Relaxed structures from a DFT study of flake-C13 adsorbed on Ir(211)

They can include metastable forms and reference structures, such as a clean host or a free molecule. Learned potentials proposed many of the starting structures, and made any amorphous part.

A slab (C13Ir120), relaxed in rev-vdW-DF2 with the first 60 atoms held:
133
Lattice="13.643 0 0 -2.7286 13.3674 0 0 0 22.5" pbc="T T F"
Ir 6.822 0 6
Ir -0.273 1.337 6
Ir 6.276 2.674 6
Ir -0.819 4.01 6
Ir 5.73 5.347 6
Ir -1.364 6.684 6
Ir 5.184 8.02 6
Ir -1.91 9.357 6
Ir 4.639 10.694 6
Ir -2.456 12.031 6
Ir 2.183 0.446 6.788
Ir 8.732 1.782 6.788
Ir 1.637 3.119 6.788
Ir 8.186 4.456 6.788
Ir 1.091 5.792 6.788
Ir 7.64 7.129 6.788
Ir 0.546 8.466 6.788
Ir 7.094 9.803 6.788
Ir 0 11.139 6.788
Ir 6.549 12.476 6.788
Ir 11.187 0.891 7.575
Ir 4.093 2.228 7.575
Ir 10.642 3.565 7.575
Ir 3.547 4.901 7.575
Ir 10.096 6.238 7.575
Ir 3.002 7.575 7.575
Ir 9.55 8.912 7.575
Ir 2.456 10.248 7.575
Ir 9.004 11.585 7.575
Ir 1.91 12.922 7.575
Ir 0 0 8.363
Ir 6.549 1.337 8.363
Ir -0.546 2.674 8.363
Ir 6.003 4.01 8.363
Ir -1.091 5.347 8.363
Ir 5.457 6.684 8.363
Ir -1.637 8.02 8.363
Ir 4.912 9.357 8.363
Ir -2.183 10.694 8.363
Ir 4.366 12.031 8.363
Ir 9.004 0.446 9.151
Ir 1.91 1.782 9.151
Ir 8.459 3.119 9.151
Ir 1.364 4.456 9.151
Ir 7.913 5.792 9.151
Ir 0.819 7.129 9.151
Ir 7.367 8.466 9.151
Ir 0.273 9.803 9.151
Ir 6.822 11.139 9.151
Ir -0.273 12.476 9.151
Ir 4.366 0.891 9.938
Ir 10.914 2.228 9.938
Ir 3.82 3.565 9.938
Ir 10.369 4.901 9.938
Ir 3.274 6.238 9.938
Ir 9.823 7.575 9.938
Ir 2.729 8.912 9.938
Ir 9.277 10.248 9.938
Ir 2.183 11.585 9.938
Ir 8.732 12.922 9.938
Ir 6.817 0.002 10.709
Ir 13.343 1.328 10.713
Ir 6.257 2.675 10.725
Ir 12.798 4.014 10.709
Ir 5.706 5.348 10.727
Ir 12.253 6.677 10.717
Ir 5.158 8.014 10.721
Ir 11.709 9.351 10.723
Ir 4.616 10.691 10.715
Ir 11.163 12.002 10.713
Ir -0.034 11.118 11.444
Ir 2.152 0.418 11.466
Ir 8.715 1.778 11.457
Ir 1.6 3.11 11.475
Ir 8.158 4.457 11.45
Ir 1.065 5.756 11.486
Ir 7.607 7.133 11.464
Ir 0.51 8.443 11.461
Ir 7.063 9.802 11.461
Ir 6.522 12.478 11.466
Ir 11.173 0.9 12.312
Ir 4.121 2.235 12.266
Ir 10.623 3.567 12.262
Ir 3.533 4.887 12.268
Ir 10.097 6.257 12.265
Ir 3 7.554 12.255
Ir 9.557 8.947 12.295
Ir 2.465 10.248 12.254
Ir 9.003 11.59 12.271
Ir 1.937 12.945 12.264
Ir 13.63 0.007 13.015
Ir 13.039 2.671 13.046
Ir 6.536 1.354 13.144
Ir 5.984 4.016 13.133
Ir 12.527 5.363 13.112
Ir -1.634 8.025 13.134
Ir 4.91 9.353 13.142
Ir 4.373 12.036 13.138
Ir 5.434 6.684 13.157
Ir -2.159 10.671 13.347
Ir 1.876 1.787 13.749
Ir 8.95 0.469 13.772
Ir 8.419 3.133 13.775
Ir 7.88 5.799 13.775
Ir 0.813 7.078 13.799
Ir 7.332 8.471 13.787
Ir 0.309 9.735 13.781
Ir 6.789 11.133 13.778
Ir -0.176 12.406 13.752
Ir 1.206 4.409 14.055
Ir 10.246 4.941 14.502
Ir 3.179 6.217 14.511
Ir 9.706 7.566 14.51
Ir 2.669 8.876 14.498
Ir 2.185 11.527 14.513
Ir 4.292 0.818 14.597
Ir 10.861 2.378 14.638
Ir 3.737 3.581 14.56
Ir 9.159 10.24 14.638
Ir 8.56 12.859 14.655
C -2.175 11.575 15.183
C -1.062 12.338 15.527
C 1.057 2.969 15.604
C 2.414 2.529 15.735
C 10.208 11.831 15.753
C 2.716 1.131 15.897
C 12.276 2.419 16.131
C 1.622 0.223 16.211
C 0.01 2.133 16.214
C 11.275 1.551 16.427
C 11.486 0.19 16.508
C 0.307 0.718 16.527
C 10.114 13.104 16.505

A slab (C13Ir120), relaxed in rev-vdW-DF2 with the first 60 atoms held:
133
Lattice="13.643 0 0 -2.7286 13.3674 0 0 0 22.5" pbc="T T F"
Ir 6.822 0 6
Ir -0.273 1.337 6
Ir 6.276 2.674 6
Ir -0.819 4.01 6
Ir 5.73 5.347 6
Ir -1.364 6.684 6
Ir 5.184 8.02 6
Ir -1.91 9.357 6
Ir 4.639 10.694 6
Ir -2.456 12.031 6
Ir 2.183 0.446 6.788
Ir 8.732 1.782 6.788
Ir 1.637 3.119 6.788
Ir 8.186 4.456 6.788
Ir 1.091 5.792 6.788
Ir 7.64 7.129 6.788
Ir 0.546 8.466 6.788
Ir 7.094 9.803 6.788
Ir 0 11.139 6.788
Ir 6.549 12.476 6.788
Ir 11.187 0.891 7.575
Ir 4.093 2.228 7.575
Ir 10.642 3.565 7.575
Ir 3.547 4.901 7.575
Ir 10.096 6.238 7.575
Ir 3.002 7.575 7.575
Ir 9.55 8.912 7.575
Ir 2.456 10.248 7.575
Ir 9.004 11.585 7.575
Ir 1.91 12.922 7.575
Ir 0 0 8.363
Ir 6.549 1.337 8.363
Ir -0.546 2.674 8.363
Ir 6.003 4.01 8.363
Ir -1.091 5.347 8.363
Ir 5.457 6.684 8.363
Ir -1.637 8.02 8.363
Ir 4.912 9.357 8.363
Ir -2.183 10.694 8.363
Ir 4.366 12.031 8.363
Ir 9.004 0.446 9.151
Ir 1.91 1.782 9.151
Ir 8.459 3.119 9.151
Ir 1.364 4.456 9.151
Ir 7.913 5.792 9.151
Ir 0.819 7.129 9.151
Ir 7.367 8.466 9.151
Ir 0.273 9.803 9.151
Ir 6.822 11.139 9.151
Ir -0.273 12.476 9.151
Ir 4.366 0.891 9.938
Ir 10.914 2.228 9.938
Ir 3.82 3.565 9.938
Ir 10.369 4.901 9.938
Ir 3.274 6.238 9.938
Ir 9.823 7.575 9.938
Ir 2.729 8.912 9.938
Ir 9.277 10.248 9.938
Ir 2.183 11.585 9.938
Ir 8.732 12.922 9.938
Ir 13.341 1.341 10.682
Ir 6.265 2.676 10.704
Ir 12.804 4.024 10.706
Ir 5.701 5.344 10.727
Ir 12.268 6.682 10.717
Ir 5.147 8.012 10.729
Ir 11.72 9.339 10.709
Ir 4.608 10.687 10.729
Ir 11.162 12.016 10.681
Ir 4.082 13.363 10.707
Ir 8.718 1.779 11.448
Ir 2.154 0.442 11.452
Ir 1.602 3.129 11.46
Ir 8.154 4.45 11.472
Ir 1.068 5.769 11.521
Ir 7.605 7.126 11.468
Ir 0.513 8.479 11.522
Ir 7.057 9.794 11.46
Ir -0.029 11.119 11.46
Ir 6.512 12.466 11.479
Ir 4.111 2.252 12.236
Ir 1.932 12.903 12.235
Ir 11.171 0.879 12.265
Ir 10.647 3.561 12.27
Ir 3.54 4.875 12.315
Ir 10.114 6.243 12.274
Ir 2.999 7.577 12.295
Ir 9.547 8.917 12.269
Ir 2.434 10.27 12.319
Ir 8.982 11.585 12.265
Ir 13.639 -0.001 12.955
Ir 6.587 1.355 13.087
Ir 13.063 2.677 13.091
Ir 5.995 4.023 13.14
Ir -1.096 5.364 13.124
Ir 5.442 6.672 13.15
Ir 12.006 8.004 13.13
Ir 11.427 10.676 13.093
Ir 4.895 9.346 13.155
Ir 4.378 12.027 13.163
Ir 1.904 1.758 13.737
Ir -0.286 12.497 13.737
Ir 8.982 0.458 13.78
Ir 8.474 3.097 13.792
Ir 7.897 5.789 13.784
Ir 0.807 7.126 13.825
Ir 7.352 8.484 13.794
Ir 6.791 11.119 13.784
Ir 1.312 4.371 14.044
Ir 0.192 9.862 14.043
Ir 4.536 0.925 14.459
Ir 10.265 4.899 14.516
Ir 3.173 6.206 14.537
Ir 9.716 7.541 14.513
Ir 2.623 8.901 14.537
Ir 10.838 2.27 14.598
Ir 9.212 10.178 14.592
Ir 2.147 11.611 14.649
Ir 8.755 12.922 14.569
Ir 3.792 3.527 14.652
C 13.075 2.186 15.11
C 11.249 11.138 15.11
C 0.778 2.681 15.377
C -0.962 11.208 15.378
C 12.625 0.939 15.582
C 10.347 12.105 15.588
C 1.719 1.674 15.953
C 3.166 1.964 16.018
C -0.491 12.505 15.954
C 0.954 12.807 16.019
C 1.279 0.262 16.221
C 10.825 13.35 16.178
C 3.973 0.813 16.303

A slab (C13Ir120), relaxed in rev-vdW-DF2 with the first 60 atoms held:
133
Lattice="13.643 0 0 -2.7286 13.3674 0 0 0 22.5" pbc="T T F"
Ir 6.822 0 6
Ir -0.273 1.337 6
Ir 6.276 2.674 6
Ir -0.819 4.01 6
Ir 5.73 5.347 6
Ir -1.364 6.684 6
Ir 5.184 8.02 6
Ir -1.91 9.357 6
Ir 4.639 10.694 6
Ir -2.456 12.031 6
Ir 2.183 0.446 6.788
Ir 8.732 1.782 6.788
Ir 1.637 3.119 6.788
Ir 8.186 4.456 6.788
Ir 1.091 5.792 6.788
Ir 7.64 7.129 6.788
Ir 0.546 8.466 6.788
Ir 7.094 9.803 6.788
Ir 0 11.139 6.788
Ir 6.549 12.476 6.788
Ir 11.187 0.891 7.575
Ir 4.093 2.228 7.575
Ir 10.642 3.565 7.575
Ir 3.547 4.901 7.575
Ir 10.096 6.238 7.575
Ir 3.002 7.575 7.575
Ir 9.55 8.912 7.575
Ir 2.456 10.248 7.575
Ir 9.004 11.585 7.575
Ir 1.91 12.922 7.575
Ir 0 0 8.363
Ir 6.549 1.337 8.363
Ir -0.546 2.674 8.363
Ir 6.003 4.01 8.363
Ir -1.091 5.347 8.363
Ir 5.457 6.684 8.363
Ir -1.637 8.02 8.363
Ir 4.912 9.357 8.363
Ir -2.183 10.694 8.363
Ir 4.366 12.031 8.363
Ir 9.004 0.446 9.151
Ir 1.91 1.782 9.151
Ir 8.459 3.119 9.151
Ir 1.364 4.456 9.151
Ir 7.913 5.792 9.151
Ir 0.819 7.129 9.151
Ir 7.367 8.466 9.151
Ir 0.273 9.803 9.151
Ir 6.822 11.139 9.151
Ir -0.273 12.476 9.151
Ir 4.366 0.891 9.938
Ir 10.914 2.228 9.938
Ir 3.82 3.565 9.938
Ir 10.369 4.901 9.938
Ir 3.274 6.238 9.938
Ir 9.823 7.575 9.938
Ir 2.729 8.912 9.938
Ir 9.277 10.248 9.938
Ir 2.183 11.585 9.938
Ir 8.732 12.922 9.938
Ir 13.347 1.337 10.722
Ir 6.247 2.668 10.707
Ir 12.806 4.008 10.718
Ir 5.701 5.351 10.705
Ir 12.248 6.671 10.718
Ir 5.158 8.026 10.732
Ir 11.708 9.353 10.708
Ir 4.618 10.679 10.713
Ir 11.176 12.027 10.708
Ir 4.069 13.354 10.726
Ir 2.163 0.437 11.462
Ir 8.702 1.779 11.47
Ir 1.615 3.108 11.453
Ir 8.146 4.435 11.466
Ir 1.054 5.785 11.457
Ir 7.598 7.124 11.453
Ir 0.505 8.456 11.452
Ir 7.061 9.793 11.454
Ir -0.033 11.132 11.468
Ir 6.527 12.457 11.5
Ir 10.093 6.22 12.246
Ir 11.223 0.894 12.299
Ir 4.09 2.233 12.27
Ir 10.625 3.538 12.277
Ir 3.544 4.903 12.261
Ir 3.005 7.587 12.27
Ir 9.552 8.918 12.252
Ir 2.459 10.239 12.264
Ir 9.025 11.609 12.269
Ir 1.89 12.93 12.284
Ir 0.006 0.016 13.103
Ir 6.561 1.348 13.079
Ir -0.543 2.672 13.115
Ir 5.968 4.056 13.086
Ir 12.538 5.327 13.148
Ir 5.437 6.706 13.144
Ir 11.983 7.998 13.128
Ir 11.455 10.693 13.12
Ir 4.354 12.036 13.08
Ir 4.886 9.384 13.429
Ir 9.016 0.462 13.751
Ir 1.917 1.77 13.793
Ir 1.339 4.437 13.775
Ir 7.882 5.794 13.781
Ir 0.766 7.117 13.773
Ir 7.358 8.403 13.78
Ir 0.203 9.753 13.775
Ir 6.933 11.063 13.817
Ir -0.328 12.493 13.781
Ir 8.348 3.178 13.929
Ir 3.711 3.589 14.514
Ir 10.258 4.932 14.503
Ir 3.153 6.207 14.501
Ir 9.741 7.543 14.487
Ir 2.536 8.828 14.545
Ir 9.289 10.144 14.508
Ir 1.995 11.482 14.5
Ir 4.36 0.912 14.63
Ir 10.846 2.348 14.607
Ir 8.753 12.821 14.623
C 4.78 10.595 15.172
C 7.447 2.055 15.401
C 6.114 1.601 15.504
C 3.69 11.444 15.546
C 6.055 11.004 15.604
C 5.755 0.36 15.968
C 9.79 1.525 16.048
C 8.401 1.151 16.083
C 3.964 12.702 16.217
C 10.761 0.564 16.299
C 7.714 12.615 16.346
C 6.369 12.137 16.413
C 5.313 13.133 16.461

A slab (C13Ir120), relaxed in rev-vdW-DF2 with the first 60 atoms held:
133
Lattice="13.643 0 0 -2.7286 13.3674 0 0 0 22.5" pbc="T T F"
Ir 6.822 0 6
Ir -0.273 1.337 6
Ir 6.276 2.674 6
Ir -0.819 4.01 6
Ir 5.73 5.347 6
Ir -1.364 6.684 6
Ir 5.184 8.02 6
Ir -1.91 9.357 6
Ir 4.639 10.694 6
Ir -2.456 12.031 6
Ir 2.183 0.446 6.788
Ir 8.732 1.782 6.788
Ir 1.637 3.119 6.788
Ir 8.186 4.456 6.788
Ir 1.091 5.792 6.788
Ir 7.64 7.129 6.788
Ir 0.546 8.466 6.788
Ir 7.094 9.803 6.788
Ir 0 11.139 6.788
Ir 6.549 12.476 6.788
Ir 11.187 0.891 7.575
Ir 4.093 2.228 7.575
Ir 10.642 3.565 7.575
Ir 3.547 4.901 7.575
Ir 10.096 6.238 7.575
Ir 3.002 7.575 7.575
Ir 9.55 8.912 7.575
Ir 2.456 10.248 7.575
Ir 9.004 11.585 7.575
Ir 1.91 12.922 7.575
Ir 0 0 8.363
Ir 6.549 1.337 8.363
Ir -0.546 2.674 8.363
Ir 6.003 4.01 8.363
Ir -1.091 5.347 8.363
Ir 5.457 6.684 8.363
Ir -1.637 8.02 8.363
Ir 4.912 9.357 8.363
Ir -2.183 10.694 8.363
Ir 4.366 12.031 8.363
Ir 9.004 0.446 9.151
Ir 1.91 1.782 9.151
Ir 8.459 3.119 9.151
Ir 1.364 4.456 9.151
Ir 7.913 5.792 9.151
Ir 0.819 7.129 9.151
Ir 7.367 8.466 9.151
Ir 0.273 9.803 9.151
Ir 6.822 11.139 9.151
Ir -0.273 12.476 9.151
Ir 4.366 0.891 9.938
Ir 10.914 2.228 9.938
Ir 3.82 3.565 9.938
Ir 10.369 4.901 9.938
Ir 3.274 6.238 9.938
Ir 9.823 7.575 9.938
Ir 2.729 8.912 9.938
Ir 9.277 10.248 9.938
Ir 2.183 11.585 9.938
Ir 8.732 12.922 9.938
Ir 13.344 1.316 10.706
Ir 6.267 2.666 10.707
Ir 12.79 4.024 10.694
Ir 5.714 5.355 10.701
Ir 12.259 6.674 10.748
Ir 5.156 8.017 10.732
Ir 11.72 9.357 10.728
Ir 4.607 10.684 10.715
Ir 11.168 12.026 10.732
Ir 4.069 13.361 10.714
Ir 1.596 3.123 11.435
Ir 8.153 4.463 11.443
Ir 2.148 0.425 11.472
Ir 8.706 1.776 11.457
Ir 1.063 5.806 11.453
Ir 7.618 7.134 11.456
Ir 0.508 8.449 11.494
Ir 7.063 9.802 11.462
Ir -0.034 11.152 11.509
Ir 6.514 12.465 11.456
Ir 4.104 2.21 12.236
Ir 11.171 0.885 12.263
Ir 10.631 3.576 12.252
Ir 3.572 4.897 12.251
Ir 10.113 6.244 12.284
Ir 2.994 7.548 12.303
Ir 9.576 8.936 12.28
Ir 2.451 10.233 12.271
Ir 9.01 11.609 12.284
Ir 1.886 12.92 12.268
Ir 13.073 2.682 12.97
Ir 6.587 1.361 13.107
Ir 6.001 4.035 13.072
Ir 5.44 6.692 13.143
Ir 12 8.028 13.14
Ir 4.898 9.35 13.142
Ir -2.166 10.702 13.147
Ir 4.356 12.02 13.124
Ir 12.492 5.314 13.385
Ir 10.902 13.32 13.351
Ir 1.859 1.803 13.721
Ir 1.373 4.439 13.722
Ir 8.947 0.408 13.767
Ir 8.396 3.162 13.759
Ir 7.872 5.804 13.777
Ir 7.335 8.468 13.773
Ir 0.274 9.799 13.816
Ir 6.778 11.15 13.789
Ir 0.79 7.106 13.973
Ir -0.236 12.569 14.045
Ir 10.718 2.291 14.509
Ir 3.918 3.512 14.506
Ir 10.169 4.91 14.545
Ir 9.691 7.575 14.515
Ir 2.668 8.904 14.528
Ir 9.146 10.229 14.518
Ir 2.157 11.514 14.526
Ir 4.684 0.769 14.63
Ir 3.248 6.161 14.606
Ir 8.574 12.848 14.644
C 13.465 0.753 15.184
C -0.456 4.72 15.271
C 0.682 5.581 15.431
C 2.248 0.774 15.57
C 12.186 1.153 15.611
C 0.959 1.415 15.803
C 3.405 1.556 15.949
C 12.077 2.54 15.885
C 1.943 5.036 15.869
C -0.485 3.429 15.99
C 3.251 2.938 16.249
C 0.801 2.818 16.317
C 1.991 3.631 16.386
